Relaxed structures from a DFT study of these cases:
- bis(ethylcyclopentadienyl)ruthenium adsorbed on a full inhibitor layer of 1,2,4-triazole (bound by triazole → C2H2N3* + ½ H2; 5.6 per nm²) on bare TiN(100)
- the reaction Ru(EtCp)2 → C14H17Ru* + H* (by C-H scission, on the surface's metal atoms; Ru(EtCp)2 = bis(ethylcyclopentadienyl)ruthenium) at a full inhibitor layer of 1,2,4-triazole (bound by triazole → C2H2N3* + ½ H2; 5.6 per nm²) on bare TiN(100)
- the reaction [C2H2N3]* + Ru(EtCp)2 → EtCp* + [C2H2N3]Ru(EtCp)* (Ru(EtCp)2 = bis(ethylcyclopentadienyl)ruthenium) at a full inhibitor layer of 1,2,4-triazole (bound by triazole → C2H2N3* + ½ H2; 5.6 per nm²) on bare TiN(100)
- bis(ethylcyclopentadienyl)ruthenium adsorbed on a full inhibitor layer of 1,2,4-triazole (bound by triazole → C2H2N3* + ½ H2; 5.6 per nm²), less one molecule per cell, on bare TiN(100)
- the reaction [C2H2N3]* + Ru(EtCp)2 → EtCp* + [C2H2N3]Ru(EtCp)* (Ru(EtCp)2 = bis(ethylcyclopentadienyl)ruthenium) at a full inhibitor layer of 1,2,4-triazole (bound by triazole → C2H2N3* + ½ H2; 5.6 per nm²), less one molecule per cell, on bare TiN(100)

They can include metastable forms and reference structures, such as a clean host or a free molecule. Learned potentials proposed many of the starting structures, and made any amorphous part.

A slab (C34H38N110RuTi80), relaxed in r2SCAN+rVV10 with the first 80 atoms held:
263
Lattice="13.3585 0 0 0 13.3585 0 0 0 30" pbc="T T F"
N 0 0 6
N 6.679 0 6
Ti 4.676 0.668 6
Ti 11.355 0.668 6
N 2.672 1.336 6
N 9.351 1.336 6
Ti 0.668 2.004 6
Ti 7.347 2.004 6
N 5.343 2.672 6
N 12.023 2.672 6
Ti 3.34 3.34 6
Ti 10.019 3.34 6
N 1.336 4.008 6
N 8.015 4.008 6
Ti 6.011 4.676 6
Ti 12.691 4.676 6
N 4.008 5.343 6
N 10.687 5.343 6
Ti 2.004 6.011 6
Ti 8.683 6.011 6
N 0 6.679 6
N 6.679 6.679 6
Ti 4.676 7.347 6
Ti 11.355 7.347 6
N 2.672 8.015 6
N 9.351 8.015 6
Ti 0.668 8.683 6
Ti 7.347 8.683 6
N 5.343 9.351 6
N 12.023 9.351 6
Ti 3.34 10.019 6
Ti 10.019 10.019 6
N 1.336 10.687 6
N 8.015 10.687 6
Ti 6.011 11.355 6
Ti 12.691 11.355 6
N 4.008 12.023 6
N 10.687 12.023 6
Ti 2.004 12.691 6
Ti 8.683 12.691 6
Ti 0 0 8.112
Ti 6.679 0 8.112
N 4.676 0.668 8.112
N 11.355 0.668 8.112
Ti 2.672 1.336 8.112
Ti 9.351 1.336 8.112
N 0.668 2.004 8.112
N 7.347 2.004 8.112
Ti 5.343 2.672 8.112
Ti 12.023 2.672 8.112
N 3.34 3.34 8.112
N 10.019 3.34 8.112
Ti 1.336 4.008 8.112
Ti 8.015 4.008 8.112
N 6.011 4.676 8.112
N 12.691 4.676 8.112
Ti 4.008 5.343 8.112
Ti 10.687 5.343 8.112
N 2.004 6.011 8.112
N 8.683 6.011 8.112
Ti 0 6.679 8.112
Ti 6.679 6.679 8.112
N 4.676 7.347 8.112
N 11.355 7.347 8.112
Ti 2.672 8.015 8.112
Ti 9.351 8.015 8.112
N 0.668 8.683 8.112
N 7.347 8.683 8.112
Ti 5.343 9.351 8.112
Ti 12.023 9.351 8.112
N 3.34 10.019 8.112
N 10.019 10.019 8.112
Ti 1.336 10.687 8.112
Ti 8.015 10.687 8.112
N 6.011 11.355 8.112
N 12.691 11.355 8.112
Ti 4.008 12.023 8.112
Ti 10.687 12.023 8.112
N 2.004 12.691 8.112
N 8.683 12.691 8.112
Ti 4.671 0.674 10.227
Ti 11.351 0.671 10.216
Ti 0.675 2.011 10.22
Ti 7.359 1.988 10.23
N 5.355 2.669 10.247
Ti 3.355 3.349 10.223
Ti 6.026 4.674 10.217
Ti 12.692 4.674 10.241
N 6.686 6.674 10.248
Ti 4.668 7.349 10.214
Ti 0.669 8.678 10.247
Ti 7.341 8.671 10.223
N 5.332 9.352 10.247
Ti 3.319 10.035 10.237
Ti 10.025 10.013 10.232
Ti 6.002 11.342 10.231
Ti 12.69 11.367 10.226
N 10.679 12.022 10.247
Ti 8.667 12.676 10.224
N 0.004 0.006 10.252
N 2.675 1.341 10.256
N 9.351 1.331 10.257
N 12.022 2.675 10.251
Ti 10.02 3.344 10.256
N 1.345 4.015 10.256
N 8.026 4.002 10.261
N 4.009 5.348 10.251
N 10.692 5.344 10.276
Ti 2 6.017 10.251
Ti 8.698 6.008 10.259
N 13.357 6.677 10.268
Ti 11.354 7.349 10.253
N 2.667 8.02 10.261
N 9.349 8.013 10.267
N 12.027 9.354 10.259
N 1.326 10.694 10.266
N 8.011 10.674 10.253
N 4.003 12.03 10.261
Ti 2.004 12.697 10.255
N 6.67 13.349 10.254
N 11.344 0.668 12.198
N 0.685 2.011 12.204
N 6.026 4.665 12.198
N 4.666 7.354 12.196
N 4.663 0.716 12.277
N 7.372 1.94 12.269
N 3.404 3.373 12.267
N 12.718 4.63 12.291
N 11.34 7.395 12.309
N 0.685 8.652 12.303
N 7.298 8.652 12.274
N 10.052 10.043 12.293
N 3.308 10.073 12.28
N 6.017 11.302 12.286
N 12.663 11.409 12.274
N 8.629 12.649 12.274
Ti 0 0.024 12.382
Ti 9.352 1.311 12.385
Ti 2.676 1.352 12.379
Ti 5.366 2.679 12.362
Ti 12.025 2.67 12.375
N 10.028 3.324 12.431
Ti 1.367 4.01 12.375
Ti 8.033 3.995 12.379
Ti 10.688 5.348 12.401
Ti 4.021 5.36 12.38
N 2.016 6.012 12.436
N 8.681 6.01 12.438
Ti 0.007 6.664 12.387
Ti 6.685 6.665 12.368
Ti 2.667 8.023 12.39
Ti 9.342 8.019 12.391
Ti 5.323 9.343 12.366
Ti 12.025 9.363 12.375
Ti 1.315 10.716 12.391
Ti 8.006 10.659 12.368
Ti 3.994 12.037 12.381
Ti 10.672 12.026 12.365
N 1.996 12.713 12.445
Ti 6.669 13.329 12.369
N 9.678 0.557 14.406
N 12.981 0.739 14.381
N 12.394 1.983 14.361
N 2.386 2.1 14.404
N 6.093 2.98 14.389
N 1.771 3.331 14.394
N 7.331 3.581 14.373
N 4.756 5.714 14.382
N 11.411 5.724 14.445
N 5.988 6.326 14.35
N 12.665 6.29 14.425
N 3.381 8.436 14.402
N 8.964 8.733 14.431
N 4.624 9.031 14.383
N 12.698 9.729 14.408
N 8.332 9.957 14.407
N 0.555 10.379 14.431
N 4.711 12.397 14.404
N 10.29 12.681 14.378
N 5.96 12.979 14.411
C 12.251 2.329 15.641
C 7.717 3.626 15.643
C 6.34 6.49 15.624
C 13.128 0.442 15.673
C 9.466 0.809 15.699
C 2.616 1.833 15.691
C 5.847 2.716 15.672
C 1.685 3.693 15.674
C 4.475 5.562 15.677
C 11.092 5.628 15.736
C 12.989 6.476 15.703
C 3.027 8.419 15.686
C 9.136 8.453 15.725
C 4.904 9.313 15.656
C 12.395 9.493 15.685
C 8.188 10.308 15.685
C 0.866 10.481 15.723
C 4.385 12.251 15.687
C 10.385 12.3 15.653
C 6.267 13.138 15.7
H 11.835 3.279 15.937
H 8.657 4.057 15.946
H 7.268 6.955 15.914
H 10.837 11.367 15.948
H 7.194 0.221 16.027
H 3.086 0.918 16.016
H 8.999 1.717 16.044
H 4.933 2.256 16.008
H 1.214 4.614 15.982
H 3.573 5.088 16.025
H 0.565 6.915 16.006
H 2.086 8.021 16.025
H 11.491 8.986 15.982
H 5.829 9.777 15.958
H 7.731 11.237 15.986
H 3.46 11.799 16.001
H 0.191 12.865 16.007
H 10.144 5.245 16.081
H 9.607 7.545 16.07
H 1.78 10.935 16.067
N 12.689 1.4 16.492
N 2.211 2.801 16.518
N 6.834 3.091 16.491
N 5.43 6.03 16.485
N 3.934 8.959 16.503
N 8.67 9.402 16.543
N 13.314 9.947 16.543
N 5.317 12.698 16.533
N 9.875 13.189 16.51
N 12.045 6.076 16.561
H 10.193 3.397 17.455
H 7.334 4.87 17.949
C 8.151 5.464 18.329
C 9.93 3.557 18.511
H 7.258 7.515 18.463
C 8.105 6.864 18.618
H 9.099 2.873 18.707
C 9.451 4.966 18.691
H 12.005 3.805 19.089
H 11.421 2.149 19.191
H 5.309 5.205 19.223
C 10.198 6.079 19.2
C 9.373 7.242 19.154
C 11.143 3.19 19.355
H 4.079 3.972 19.513
H 11.219 6.046 19.543
H 9.655 8.237 19.461
C 4.799 4.632 19.999
H 6.267 3.065 20.203
H 10.932 3.341 20.415
Ru 8.428 5.734 20.454
H 4.237 5.331 20.621
C 5.786 3.821 20.83
C 6.853 4.635 21.494
H 5.243 3.27 21.607
H 5.959 6.68 21.689
H 8.489 3.137 21.779
C 8.133 4.147 21.916
C 6.789 6.016 21.871
C 8.848 5.213 22.542
C 8.015 6.371 22.513
H 8.265 7.343 22.907
H 9.838 5.153 22.965

A slab (C34H38N110RuTi80), relaxed in r2SCAN+rVV10 with the first 80 atoms held:
263
Lattice="13.3585 0 0 0 13.3585 0 0 0 30" pbc="T T F"
N 0 0 6
N 6.679 0 6
Ti 4.676 0.668 6
Ti 11.355 0.668 6
N 2.672 1.336 6
N 9.351 1.336 6
Ti 0.668 2.004 6
Ti 7.347 2.004 6
N 5.343 2.672 6
N 12.023 2.672 6
Ti 3.34 3.34 6
Ti 10.019 3.34 6
N 1.336 4.008 6
N 8.015 4.008 6
Ti 6.011 4.676 6
Ti 12.691 4.676 6
N 4.008 5.343 6
N 10.687 5.343 6
Ti 2.004 6.011 6
Ti 8.683 6.011 6
N 0 6.679 6
N 6.679 6.679 6
Ti 4.676 7.347 6
Ti 11.355 7.347 6
N 2.672 8.015 6
N 9.351 8.015 6
Ti 0.668 8.683 6
Ti 7.347 8.683 6
N 5.343 9.351 6
N 12.023 9.351 6
Ti 3.34 10.019 6
Ti 10.019 10.019 6
N 1.336 10.687 6
N 8.015 10.687 6
Ti 6.011 11.355 6
Ti 12.691 11.355 6
N 4.008 12.023 6
N 10.687 12.023 6
Ti 2.004 12.691 6
Ti 8.683 12.691 6
Ti 0 0 8.112
Ti 6.679 0 8.112
N 4.676 0.668 8.112
N 11.355 0.668 8.112
Ti 2.672 1.336 8.112
Ti 9.351 1.336 8.112
N 0.668 2.004 8.112
N 7.347 2.004 8.112
Ti 5.343 2.672 8.112
Ti 12.023 2.672 8.112
N 3.34 3.34 8.112
N 10.019 3.34 8.112
Ti 1.336 4.008 8.112
Ti 8.015 4.008 8.112
N 6.011 4.676 8.112
N 12.691 4.676 8.112
Ti 4.008 5.343 8.112
Ti 10.687 5.343 8.112
N 2.004 6.011 8.112
N 8.683 6.011 8.112
Ti 0 6.679 8.112
Ti 6.679 6.679 8.112
N 4.676 7.347 8.112
N 11.355 7.347 8.112
Ti 2.672 8.015 8.112
Ti 9.351 8.015 8.112
N 0.668 8.683 8.112
N 7.347 8.683 8.112
Ti 5.343 9.351 8.112
Ti 12.023 9.351 8.112
N 3.34 10.019 8.112
N 10.019 10.019 8.112
Ti 1.336 10.687 8.112
Ti 8.015 10.687 8.112
N 6.011 11.355 8.112
N 12.691 11.355 8.112
Ti 4.008 12.023 8.112
Ti 10.687 12.023 8.112
N 2.004 12.691 8.112
N 8.683 12.691 8.112
Ti 4.672 0.675 10.226
Ti 11.352 0.671 10.214
Ti 0.673 2.011 10.218
Ti 7.358 1.988 10.228
N 5.354 2.669 10.247
Ti 3.355 3.347 10.221
Ti 6.025 4.674 10.215
Ti 12.692 4.672 10.238
N 4.009 5.348 10.248
Ti 2.001 6.017 10.248
N 6.686 6.674 10.247
Ti 4.669 7.349 10.212
Ti 11.353 7.349 10.25
Ti 0.67 8.679 10.242
Ti 7.34 8.672 10.222
N 5.333 9.352 10.245
Ti 3.32 10.035 10.235
Ti 10.025 10.014 10.231
Ti 6.004 11.342 10.229
Ti 12.689 11.368 10.224
N 10.68 12.022 10.247
Ti 8.667 12.676 10.224
N 0.004 0.006 10.25
N 2.676 1.341 10.254
N 9.351 1.331 10.254
N 12.022 2.675 10.25
Ti 10.022 3.344 10.254
N 1.345 4.015 10.255
N 8.026 4.002 10.258
N 10.692 5.343 10.278
Ti 8.698 6.008 10.258
N 0 6.678 10.263
N 2.667 8.02 10.26
N 9.35 8.012 10.263
N 12.026 9.354 10.257
N 1.327 10.695 10.265
N 8.011 10.674 10.254
N 4.004 12.029 10.26
Ti 2.005 12.697 10.254
N 6.671 13.349 10.253
N 11.344 0.666 12.198
N 0.684 2.012 12.205
N 6.025 4.666 12.198
N 4.667 7.354 12.196
N 4.665 0.717 12.279
N 7.371 1.939 12.27
N 3.403 3.373 12.268
N 12.717 4.629 12.29
N 11.339 7.392 12.309
N 0.686 8.653 12.303
N 7.297 8.652 12.275
N 10.052 10.043 12.294
N 3.307 10.073 12.281
N 6.018 11.302 12.288
N 12.663 11.409 12.275
N 8.629 12.649 12.276
Ti 0.002 0.026 12.379
Ti 9.35 1.31 12.381
Ti 2.68 1.356 12.377
Ti 5.368 2.679 12.365
Ti 12.023 2.667 12.375
N 10.028 3.324 12.434
Ti 1.362 4.007 12.375
Ti 8.034 3.997 12.375
Ti 10.695 5.347 12.407
Ti 4.02 5.356 12.377
N 2.016 6.012 12.433
N 8.682 6.01 12.438
Ti 0.009 6.67 12.378
Ti 6.679 6.666 12.37
Ti 2.672 8.026 12.39
Ti 9.343 8.016 12.384
Ti 5.327 9.343 12.364
Ti 12.023 9.363 12.372
Ti 1.312 10.713 12.39
Ti 8.009 10.659 12.372
Ti 3.994 12.035 12.379
Ti 10.674 12.028 12.366
N 1.997 12.712 12.443
Ti 6.668 13.329 12.37
N 9.67 0.563 14.401
N 12.993 0.744 14.378
N 12.375 1.972 14.365
N 2.395 2.099 14.401
N 6.1 2.986 14.393
N 1.761 3.32 14.397
N 7.333 3.595 14.362
N 4.745 5.708 14.376
N 5.974 6.326 14.358
N 12.69 6.307 14.4
N 3.391 8.441 14.407
N 8.971 8.71 14.415
N 4.634 9.035 14.379
N 12.693 9.73 14.406
N 8.346 9.938 14.423
N 0.551 10.377 14.431
N 4.708 12.398 14.403
N 10.287 12.69 14.384
N 5.959 12.974 14.414
N 11.447 5.721 14.466
C 12.198 2.294 15.646
C 7.727 3.667 15.627
C 6.304 6.499 15.637
C 4.915 9.339 15.647
C 13.132 0.435 15.669
C 9.436 0.817 15.69
C 2.615 1.822 15.687
C 5.865 2.739 15.683
C 1.649 3.664 15.681
C 4.448 5.557 15.668
C 13.066 6.494 15.661
C 3.038 8.447 15.693
C 9.143 8.393 15.699
C 12.384 9.499 15.683
C 8.204 10.253 15.711
C 0.857 10.485 15.724
C 4.378 12.252 15.685
C 10.365 12.313 15.661
C 6.265 13.128 15.704
C 11.188 5.61 15.772
H 8.665 4.112 15.915
H 0.652 6.941 15.92
H 7.224 6.975 15.94
H 5.84 9.806 15.94
H 7.194 0.204 16.035
H 3.099 0.912 16.008
H 8.962 1.726 16.023
H 4.957 2.277 16.032
H 11.734 3.22 15.95
H 1.156 4.571 15.995
H 3.542 5.076 16.003
H 9.612 7.472 16.013
H 2.098 8.059 16.043
H 11.479 8.993 15.98
H 7.753 11.177 16.038
H 10.819 11.383 15.966
H 3.45 11.803 15.996
H 0.217 12.866 15.997
H 1.771 10.938 16.07
H 10.273 5.193 16.166
N 12.653 1.369 16.492
N 2.181 2.771 16.52
N 6.854 3.138 16.489
N 5.388 6.033 16.487
N 3.946 8.999 16.5
N 8.681 9.32 16.544
N 13.302 9.955 16.542
N 5.311 12.691 16.534
N 9.838 13.2 16.509
N 12.17 6.073 16.555
H 7.325 5.387 18.017
H 8.844 3.186 18.295
H 12.285 3.734 18.331
C 8.358 5.372 18.336
C 9.172 4.198 18.485
H 10.76 1.779 18.709
C 9.146 6.499 18.736
H 8.822 7.53 18.743
C 10.461 4.592 18.98
C 10.429 6.015 19.137
C 11.641 3.705 19.22
H 6.606 2.89 19.412
C 11.285 2.259 19.536
H 11.254 6.619 19.483
H 12.188 1.674 19.712
H 12.241 4.137 20.026
H 5.933 1.403 20.089
C 6.238 2.423 20.328
H 10.65 2.203 20.423
Ru 8.893 5.132 20.424
H 5.345 2.966 20.645
H 8.151 1.8 21.113
H 6.118 5.16 21.294
C 7.304 2.424 21.417
C 7.115 5.027 21.685
C 7.82 3.783 21.774
C 7.965 6.07 22.164
H 7.717 7.12 22.208
H 6.9 1.96 22.325
C 9.115 4.075 22.317
H 9.892 3.349 22.505
C 9.205 5.48 22.557
H 10.061 6.005 22.955

A slab (C32H36N107RuTi80), relaxed in r2SCAN+rVV10 with the first 80 atoms held:
256
Lattice="13.3585 0 0 0 13.3585 0 0 0 30" pbc="T T F"
N 0 0 6
N 6.679 0 6
Ti 4.676 0.668 6
Ti 11.355 0.668 6
N 2.672 1.336 6
N 9.351 1.336 6
Ti 0.668 2.004 6
Ti 7.347 2.004 6
N 5.343 2.672 6
N 12.023 2.672 6
Ti 3.34 3.34 6
Ti 10.019 3.34 6
N 1.336 4.008 6
N 8.015 4.008 6
Ti 6.011 4.676 6
Ti 12.691 4.676 6
N 4.008 5.343 6
N 10.687 5.343 6
Ti 2.004 6.011 6
Ti 8.683 6.011 6
N 0 6.679 6
N 6.679 6.679 6
Ti 4.676 7.347 6
Ti 11.355 7.347 6
N 2.672 8.015 6
N 9.351 8.015 6
Ti 0.668 8.683 6
Ti 7.347 8.683 6
N 5.343 9.351 6
N 12.023 9.351 6
Ti 3.34 10.019 6
Ti 10.019 10.019 6
N 1.336 10.687 6
N 8.015 10.687 6
Ti 6.011 11.355 6
Ti 12.691 11.355 6
N 4.008 12.023 6
N 10.687 12.023 6
Ti 2.004 12.691 6
Ti 8.683 12.691 6
Ti 0 0 8.112
Ti 6.679 0 8.112
N 4.676 0.668 8.112
N 11.355 0.668 8.112
Ti 2.672 1.336 8.112
Ti 9.351 1.336 8.112
N 0.668 2.004 8.112
N 7.347 2.004 8.112
Ti 5.343 2.672 8.112
Ti 12.023 2.672 8.112
N 3.34 3.34 8.112
N 10.019 3.34 8.112
Ti 1.336 4.008 8.112
Ti 8.015 4.008 8.112
N 6.011 4.676 8.112
N 12.691 4.676 8.112
Ti 4.008 5.343 8.112
Ti 10.687 5.343 8.112
N 2.004 6.011 8.112
N 8.683 6.011 8.112
Ti 0 6.679 8.112
Ti 6.679 6.679 8.112
N 4.676 7.347 8.112
N 11.355 7.347 8.112
Ti 2.672 8.015 8.112
Ti 9.351 8.015 8.112
N 0.668 8.683 8.112
N 7.347 8.683 8.112
Ti 5.343 9.351 8.112
Ti 12.023 9.351 8.112
N 3.34 10.019 8.112
N 10.019 10.019 8.112
Ti 1.336 10.687 8.112
Ti 8.015 10.687 8.112
N 6.011 11.355 8.112
N 12.691 11.355 8.112
Ti 4.008 12.023 8.112
Ti 10.687 12.023 8.112
N 2.004 12.691 8.112
N 8.683 12.691 8.112
N 0.005 0.004 10.249
Ti 4.668 0.666 10.237
Ti 11.349 0.671 10.217
Ti 0.676 2.011 10.223
Ti 7.355 1.992 10.236
Ti 3.361 3.348 10.223
Ti 6.027 4.675 10.22
Ti 12.689 4.669 10.242
N 4.008 5.345 10.246
Ti 1.989 5.994 10.24
Ti 4.68 7.327 10.19
N 2.663 8.02 10.238
Ti 0.642 8.684 10.225
Ti 7.364 8.667 10.214
N 5.334 9.354 10.229
Ti 10.029 10.02 10.234
Ti 3.31 10.056 10.243
Ti 6.015 11.369 10.217
Ti 12.697 11.367 10.234
Ti 8.669 12.681 10.227
N 6.672 0 10.256
N 2.677 1.339 10.256
N 9.349 1.335 10.255
N 5.355 2.669 10.258
N 12.022 2.673 10.257
Ti 10.021 3.346 10.258
N 1.345 4.006 10.26
N 8.025 4.004 10.266
N 10.691 5.343 10.283
Ti 8.693 6.005 10.266
N 6.687 6.675 10.251
N 13.352 6.675 10.258
Ti 11.347 7.345 10.254
N 9.354 8.012 10.266
N 12.019 9.355 10.257
N 1.326 10.692 10.27
N 8.015 10.677 10.252
N 4.005 12.028 10.267
N 10.681 12.024 10.255
Ti 2.008 12.691 10.254
N 11.343 0.666 12.199
N 0.687 2.008 12.205
N 6.013 4.691 12.214
N 4.644 7.398 12.212
Ti 2.663 8.019 12.223
Ti 5.322 9.351 12.202
N 4.661 0.709 12.295
N 7.366 1.955 12.293
N 3.404 3.374 12.268
N 12.723 4.627 12.293
N 11.336 7.391 12.311
N 0.676 8.646 12.276
N 7.295 8.655 12.255
N 10.046 10.048 12.304
N 6.026 11.307 12.268
N 12.668 11.406 12.289
N 8.628 12.652 12.273
Ti 0.008 0.006 12.367
Ti 2.687 1.347 12.375
Ti 9.345 1.328 12.376
Ti 5.375 2.684 12.384
Ti 12.031 2.658 12.385
N 10.03 3.326 12.437
Ti 1.366 4.004 12.387
Ti 8.034 4.008 12.39
Ti 10.7 5.343 12.412
Ti 4.014 5.356 12.354
N 2.013 6.015 12.413
N 8.679 6.014 12.445
Ti 0.006 6.672 12.372
Ti 6.672 6.672 12.365
Ti 9.342 8.016 12.388
Ti 12.022 9.372 12.37
N 3.334 10.009 12.415
Ti 1.328 10.691 12.398
Ti 8.009 10.66 12.366
Ti 3.999 12.011 12.393
Ti 10.664 12.038 12.379
N 2.002 12.701 12.434
Ti 6.658 13.333 12.375
N 13.002 0.685 14.349
N 9.644 0.615 14.386
N 12.412 1.927 14.384
N 2.408 2.071 14.387
N 6.089 3.073 14.423
N 1.79 3.3 14.416
N 7.31 3.707 14.391
N 4.635 5.858 14.368
N 12.711 6.332 14.411
N 5.853 6.496 14.388
N 8.942 8.709 14.418
N 12.695 9.723 14.405
N 8.28 9.916 14.421
N 0.596 10.279 14.444
N 4.757 12.281 14.43
N 10.24 12.732 14.408
N 5.938 12.99 14.423
N 11.491 5.699 14.47
C 4.008 6.253 15.479
C 5.852 7.223 15.51
C 13.138 0.317 15.621
C 7.531 4.114 15.64
C 9.371 0.903 15.658
C 2.642 1.756 15.661
C 12.255 2.201 15.68
C 5.691 3.145 15.695
C 1.706 3.615 15.712
H 3.028 5.888 15.743
C 13.08 6.528 15.677
C 9.082 8.378 15.702
C 12.365 9.489 15.674
C 8.073 10.206 15.707
C 0.915 10.32 15.74
C 4.477 12.078 15.718
C 10.261 12.378 15.695
C 6.244 13.182 15.705
C 11.242 5.559 15.773
H 6.691 7.83 15.817
H 3.133 0.838 15.948
H 8.906 1.835 15.948
H 8.406 4.682 15.912
H 0.639 7.036 15.942
H 0.193 12.718 15.899
H 7.121 0.363 16.021
H 4.753 2.74 16.039
H 11.828 3.128 16.026
H 9.571 7.467 16.014
H 11.422 9.047 15.955
H 7.565 11.102 16.031
H 10.682 11.443 16.032
H 1.219 4.514 16.058
H 10.355 5.07 16.144
H 1.851 10.709 16.108
H 3.615 11.522 16.055
N 4.725 7.1 16.221
N 12.692 1.23 16.485
N 2.232 2.692 16.521
N 6.562 3.777 16.492
N 8.561 9.279 16.542
N 13.314 9.847 16.544
N 5.369 12.625 16.55
N 9.724 13.293 16.508
N 12.197 6.059 16.565
H 3.009 9.032 17.285
H 1.79 12.829 17.491
H 5.544 9.656 17.701
H 12.727 11.962 18.314
C 2.963 9.086 18.362
C 2.002 12.729 18.545
H 5.915 7.321 18.593
H 7.37 8.325 18.745
H 4.197 13.155 18.663
H 0.803 8.718 18.818
C 5.52 9.447 18.775
H 12.447 0.979 19.11
C 6.343 8.194 19.086
C 1.808 8.881 19.176
C 4.097 9.292 19.206
C 3.27 12.935 19.169
H 5.968 10.315 19.267
C 12.918 12.238 19.354
C 1.028 12.433 19.549
H 11.061 13.339 19.546
Ru 2.597 10.882 19.589
C 12.126 0.137 19.722
H 12.58 11.394 19.963
H 6.358 8.001 20.16
C 2.224 8.959 20.538
C 3.629 9.219 20.556
C 3.088 12.769 20.573
H 12.271 0.393 20.773
C 1.713 12.458 20.806
H 3.854 12.863 21.327
H 1.59 8.843 21.403
H 4.241 9.33 21.438
H 1.258 12.279 21.768
